Relaxed surfaces of Cs2W6Br3Cl11 (P31c)

Miller indices refer to the conventional cell with roughly a = 10.1 Å, c = 15.0 Å. A slab's termination, or an adsorbate's site, needn't be the most stable one. Unless it was free, the lattice is the bulk crystal's, which may come from another functional.

A (10-10) slab (12 Br, 44 Cl, 8 Cs and 24 W atoms), relaxed in r2SCAN:
88
Lattice="10.0444 0 0 0 14.9549 0 0 0 37.2142" pbc="T T F"
Br 8.011 1.412 8.215
Cl 2.074 6.018 8.433
Cs 5.028 3.854 8.727
Cl 8.723 4.859 8.836
Cl 1.422 2.639 8.858
W 9.272 2.702 10.054
W 0.835 4.771 10.096
Br 3.65 1.176 11.241
Cl 6.535 6.174 11.203
Cl 9.957 0.672 11.339
W 1.484 2.613 11.381
Cl 7.122 2.77 11.39
W 8.583 4.837 11.354
Cl 0.111 6.784 11.388
Cl 2.955 4.681 11.501
W 9.259 2.677 12.667
W 0.769 4.754 12.707
Cl 1.417 2.619 13.88
Cl 8.571 4.797 13.86
Br 8.18 8.77 13.926
Cl 1.646 13.737 14.048
Cs 5.105 7.001 14.331
Cs 4.939 14.613 14.353
Cl 1.723 6.049 14.542
Br 8.185 1.289 14.568
Cl 1.392 10.249 14.552
Cl 8.516 12.316 14.647
W 9.252 10.199 15.79
W 0.71 12.332 15.788
Br 3.114 1.291 16.965
Cl 2.899 12.278 17.023
Cl 6.974 6.084 17.084
Cl 10.032 8.19 17.065
Br 3.677 8.774 17.108
W 1.494 10.18 17.051
Cl 7.133 10.209 17.124
Cs 0.006 3.948 17.236
W 8.528 12.311 17.151
Cl 10.031 14.299 17.157
Cl 6.469 13.625 17.321
Cl 3.649 4.786 17.541
Cl 6.49 2.68 17.643
W 9.301 10.168 18.401
W 0.783 12.286 18.396
W 4.279 2.691 18.814
W 5.805 4.809 18.818
Cl 1.468 10.157 19.572
Cl 8.672 12.264 19.673
Cl 1.447 6.148 19.893
Cs 5.028 11.425 19.978
Cl 5.009 0.713 20.149
Br 8.699 1.296 20.106
Cl 2.111 2.731 20.09
W 3.506 4.833 20.063
Cl 5.009 6.822 20.058
Cl 1.952 13.562 20.13
W 6.517 2.702 20.163
Cl 7.921 4.801 20.191
Br 8.137 8.769 20.25
W 4.23 2.721 21.424
W 5.732 4.854 21.426
Cl 3.493 4.838 22.567
Br 3.163 8.766 22.646
Cl 6.414 2.771 22.662
Cl 6.745 13.526 22.672
Cs 9.961 7.135 22.861
Cs 0.083 14.479 22.883
Cl 6.669 6.259 23.166
Br 3.158 1.292 23.288
Cl 6.439 10.097 23.334
Cl 3.549 12.274 23.354
W 4.237 10.154 24.547
W 5.792 12.231 24.507
Cl 7.977 12.158 25.713
W 6.507 10.09 25.834
Cl 2.1 10.248 25.824
Cl 5.133 14.262 25.827
Cl 4.935 8.149 25.875
W 3.561 12.315 25.86
Br 8.673 8.654 25.973
Cl 1.513 13.651 26.011
W 5.857 12.249 27.118
W 4.249 10.18 27.16
Cl 6.444 10.117 28.356
Cl 3.7 12.337 28.378
Cs 0.006 11.331 28.487
Cl 7.096 13.496 28.781
Br 2.989 8.89 28.999

A (0001) slab (6 Br, 22 Cl, 4 Cs and 12 W atoms), relaxed in r2SCAN with the first 16 atoms held:
44
Lattice="10.0444 0 0 -5.0222 8.6987 0 0 0 31.0475" pbc="T T F"
Cs 5.022 2.9 12.543
Cl -1.375 3.243 13.375
W 0.786 4.512 13.392
W -1.508 5.762 13.392
Cl 2.901 5.886 13.375
W 0.722 7.123 13.392
Cl -1.526 8.268 13.375
Cl 6.657 0.274 14.701
Cl 1.931 2.796 14.701
Cl 6.478 5.629 14.701
Cl 0 5.799 15.38
Cs 0 0 15.667
Cl 5.022 2.9 16.754
Br -1.334 2.951 17.348
Br 3.133 6.068 17.348
Br -1.799 8.378 17.348
Cl 0 5.799 9.254
Cs 0 0 9.518
Br 3.416 0.396 9.801
Br 7.993 2.76 9.801
Br 3.657 5.542 9.801
Cl 1.414 3.257 11.267
W -0.757 4.497 11.267
Cl -2.909 5.846 11.267
W 1.506 5.795 11.267
W -0.749 7.106 11.267
Cl 1.495 8.295 11.267
Cl 6.43 0.367 18.799
W 4.244 1.611 18.779
Cl 2.125 2.947 18.799
W 6.528 2.87 18.779
W 4.295 4.218 18.779
Cl 6.512 5.385 18.799
Cs 0 5.799 20.835
Cl 3.473 0.446 20.868
W 5.734 1.57 20.907
Cl 7.921 2.785 20.868
W 3.515 2.948 20.907
W 5.817 4.181 20.907
Cl 3.672 5.468 20.868
Cl 1.524 3.064 22.262
Cl -3.131 5.847 22.262
Cl 1.607 8.486 22.262
Cl 5.022 2.9 22.903

A (10-11) slab (12 Br, 44 Cl, 8 Cs and 24 W atoms), relaxed in r2SCAN with the first 46 atoms held:
88
Lattice="10.0444 0 0 5.0222 17.3007 0 0 0 32.9155" pbc="T T F"
Cs 10.044 12.585 12.59
Cl 2.901 1.181 12.766
W 5.744 9.826 12.808
W 14.295 16.051 12.751
Cl 2.127 7.326 12.912
W 6.53 7.333 12.866
Cl 6.478 2.456 13.21
Cl 10.044 2.957 13.699
Br 13.267 13.876 13.712
W 0.722 0.573 13.844
Cl 6.45 15.45 13.817
Cl 7.923 9.19 13.869
W 4.286 6.661 14.022
W 3.514 9.142 13.984
Cl 11.501 10.206 14.758
Cl 13.54 17.284 14.825
Br 3.133 4.523 14.92
Cl 6.49 6.083 15.05
Cl 5.022 10.879 14.952
W 5.808 8.513 15.066
Br 8.156 12.715 15.709
Cs 10.044 6.968 16.032
Cl 1.635 0.775 16.1
Cl 3.647 7.861 16.154
Cs 5.022 1.748 16.35
Br 8.245 3.361 16.918
Cl 11.512 13.598 17.001
Cl 6.953 8.782 17.206
Cs 5.022 14.89 17.285
W 9.308 12.991 18.012
Cl 8.669 15.437 18.001
Cl 10.044 10.609 18.149
Cl 1.427 4.23 18.234
Cl 11.975 16.807 18.281
Br 3.688 11.148 18.403
Cl 7.149 12.355 19.138
W 10.83 14.813 19.106
W 11.552 12.319 19.168
W 9.273 3.601 19.283
Cl 8.518 6.014 19.329
Cl 10.044 1.229 19.403
Cl 11.68 7.514 19.387
Br 3.688 1.716 19.746
Cs 5.022 8.211 20.109
W 8.536 14.185 20.187
Cl 12.946 14.108 20.285
Br 13.105 17.128 8.245
Cl 1.447 0.663 9.468
Br 3.223 7.607 9.465
Cs 5.002 1.973 9.935
W 9.289 0.07 10.493
Cl 8.674 2.524 10.503
Cl 5.009 14.984 10.622
Cl 6.446 8.622 10.73
Cl 1.962 3.829 10.778
Br 8.716 15.544 10.854
W 0.788 1.889 11.582
W 6.522 16.694 11.64
Cl 12.158 16.725 11.649
W 4.248 7.968 11.756
Cl 3.51 10.377 11.806
Cl 5.031 5.588 11.893
Cl 6.706 11.913 12.013
Br 8.691 6.092 12.236
W 8.539 1.26 12.669
W 10.769 5.457 20.31
W 9.268 11.673 20.267
W 1.512 2.961 20.368
Cl 7.16 2.953 20.435
Cl 6.493 15.447 20.721
Br 8.193 9.509 21.186
Cl 10.032 15.897 21.233
Cl 2.922 4.844 21.332
Cl 11.461 11.089 21.353
W 10.76 13.503 21.365
W 9.321 2.296 21.546
W 8.554 4.774 21.506
Cl 6.485 5.826 22.311
Cl 8.513 12.914 22.353
Br 8.132 0.187 22.527
Cl 10.07 6.514 22.479
Cl 1.482 1.692 22.564
W 10.863 4.147 22.571
Cs 4.997 2.688 23.194
Cs 4.843 14.533 23.426
Cl 11.663 13.805 23.626
Cl 8.712 3.511 23.69
Cl 2.048 4.401 24.65

A (10-13) slab (18 Br, 66 Cl, 12 Cs and 36 W atoms), relaxed in r2SCAN with the first 81 atoms held:
132
Lattice="10.0444 0 0 5.0222 30.0774 0 0 0 33.0105" pbc="T T F"
Br 8.156 20.886 12.515
Cl 7.923 27.352 12.85
W 13.559 27.468 12.803
W 10.767 12.288 12.883
Cl 1.468 7.925 12.953
Cl 11.68 14.543 13.099
Br 3.223 4.634 13.21
Cl 2.901 11.206 13.484
W 5.744 26.287 13.479
W 8.536 11.107 13.56
Cl 10.044 17.842 13.575
Cl 11.501 28.234 13.872
Cl 13.54 25.285 14.034
Cs 5.022 14.786 14.074
Br 3.688 18.182 14.065
Cl 11.512 21.005 14.075
Cs 5.022 8.201 14.247
W 10.83 10.022 14.182
Cl 5.022 1.546 14.296
Cl 5.022 28.424 14.546
W 9.308 19.974 14.648
Br 8.71 1.796 14.837
Cl 6.45 4.729 14.785
Cl 8.669 8.913 14.798
Cl 6.478 11.642 14.762
Cs 5.022 21.982 14.968
Cl 10.044 12.128 15.266
W 11.552 18.814 15.312
Cl 7.149 18.86 15.305
W 4.251 3.659 15.379
Cl 6.657 25.333 15.534
Br 8.245 15.344 15.691
W 9.273 17.708 15.946
Cl 8.669 22.098 15.861
Cl 2.127 2.523 16.049
W 6.53 2.553 16.013
Cl 1.931 9.184 16.17
Cs 10.044 26.051 16.237
Br 8.156 29.169 16.386
W 10.83 21.006 16.506
Cl 3.496 5.726 16.625
Cl 11.472 16.654 16.569
W 4.286 1.393 16.677
Br 3.133 13.339 16.84
Cl 11.975 23.145 16.788
W 8.536 19.92 17.128
W 5.744 4.741 17.208
Cl 12.946 19.805 17.175
Cl 6.49 0.378 17.278
Cl 6.657 6.996 17.424
Br 13.267 27.165 17.535
Cl 7.923 3.659 17.809
W 10.767 18.74 17.805
W 3.514 3.56 17.885
Cl 5.022 10.295 17.9
Cl 6.478 20.687 18.197
Cs 10.044 7.239 18.399
Br 8.71 10.635 18.39
Cl 6.49 13.458 18.4
Cl 8.518 17.738 18.359
W 5.808 2.475 18.507
Cs 10.044 0.654 18.572
Cl 5.022 24.076 18.621
Cl 10.044 20.877 18.871
W 4.286 12.426 18.973
Cl 3.647 1.366 19.123
Cl 1.456 4.095 19.087
Cl 6.45 27.259 19.11
Br 8.71 24.326 19.162
Cs 10.044 14.435 19.293
Cl 5.022 4.58 19.592
Cl 2.127 11.313 19.63
W 6.53 11.267 19.637
W 14.295 26.19 19.704
Cl 11.68 17.786 19.859
Br 3.223 7.797 20.016
Cl 3.647 14.551 20.186
W 4.251 10.16 20.271
W 6.53 25.083 20.338
Cl 12.171 25.053 20.374
Cl 6.953 1.637 20.495
Br 13.116 28.459 8.253
Br 8.209 12.049 8.89
Cl 5.017 25.409 9.229
Br 8.705 25.753 9.689
Cl 6.478 28.568 9.739
Cl 10.046 9.073 9.967
Cs 10.05 22.463 10.057
W 14.315 27.537 10.323
Br 3.663 9.303 10.527
Cl 11.462 12.274 10.467
Cs 10.03 29.473 10.922
W 9.267 11.204 11.047
W 6.524 26.378 10.982
Cl 12.16 26.39 10.991
Br 13.32 22.871 11.301
W 4.256 25.262 11.616
Cl 13.688 29.658 11.557
Cl 7.143 10.059 11.741
W 11.553 10.101 11.684
Br 8.112 6.618 12.019
Cs 10.08 3.755 12.239
Cl 6.462 24.208 12.226
W 5.804 28.562 12.185
Cl 8.524 13.266 12.291
Cl 1.917 0.628 12.426
W 9.306 8.946 12.352
Cs 4.96 18.393 20.506
W 5.807 13.461 20.825
Br 13.2 21.588 20.75
Cl 6.445 9.121 20.912
Cl 13.508 28.233 20.945
W 4.294 23.923 21.013
Cl 6.938 15.666 21.083
Cl 7.925 12.291 21.475
W 3.511 12.375 21.452
W 5.733 27.288 21.521
Cl 6.509 22.902 21.606
Cl 6.569 29.538 21.697
W 5.748 11.206 22.137
Cl 7.921 26.245 22.101
W 13.565 26.088 22.217
Cl 11.519 13.206 22.467
Cl 3.511 10.206 22.67
W 5.829 25.022 22.832
Cs 10.015 23.591 23.007
Cl 5.012 13.375 23.194
Cl 13.73 23.887 23.464
Cl 11.557 26.611 23.46
Cl 5.033 27.128 23.922
Cl 6.672 10.427 24.179
Cl 7.018 24.222 24.783
